Relaxed structures from a DFT study of gaseous AlCl; name: aluminium monochloride

They can include metastable forms and fragments. An ion may have rearranged or come apart. Learned potentials proposed many of the starting structures.

The neutral form of AlCl (1 Al and 1 Cl atoms, singlet), relaxed in ωB97X-D3(BJ):
2
pbc="F F F"
Al 0.402 -0.619 -0.774
Cl -0.402 0.619 0.774

The cation of AlCl (1 Al and 1 Cl atoms, charge +1, doublet), relaxed in ωB97X-D3(BJ):
2
pbc="F F F"
Al 0.389 -0.595 -0.717
Cl -0.389 0.595 0.717

The anion of AlCl (1 Al and 1 Cl atoms, charge -1, doublet), relaxed in ωB97X-D3(BJ):
2
pbc="F F F"
Al 0.439 -0.671 -0.809
Cl -0.439 0.671 0.809
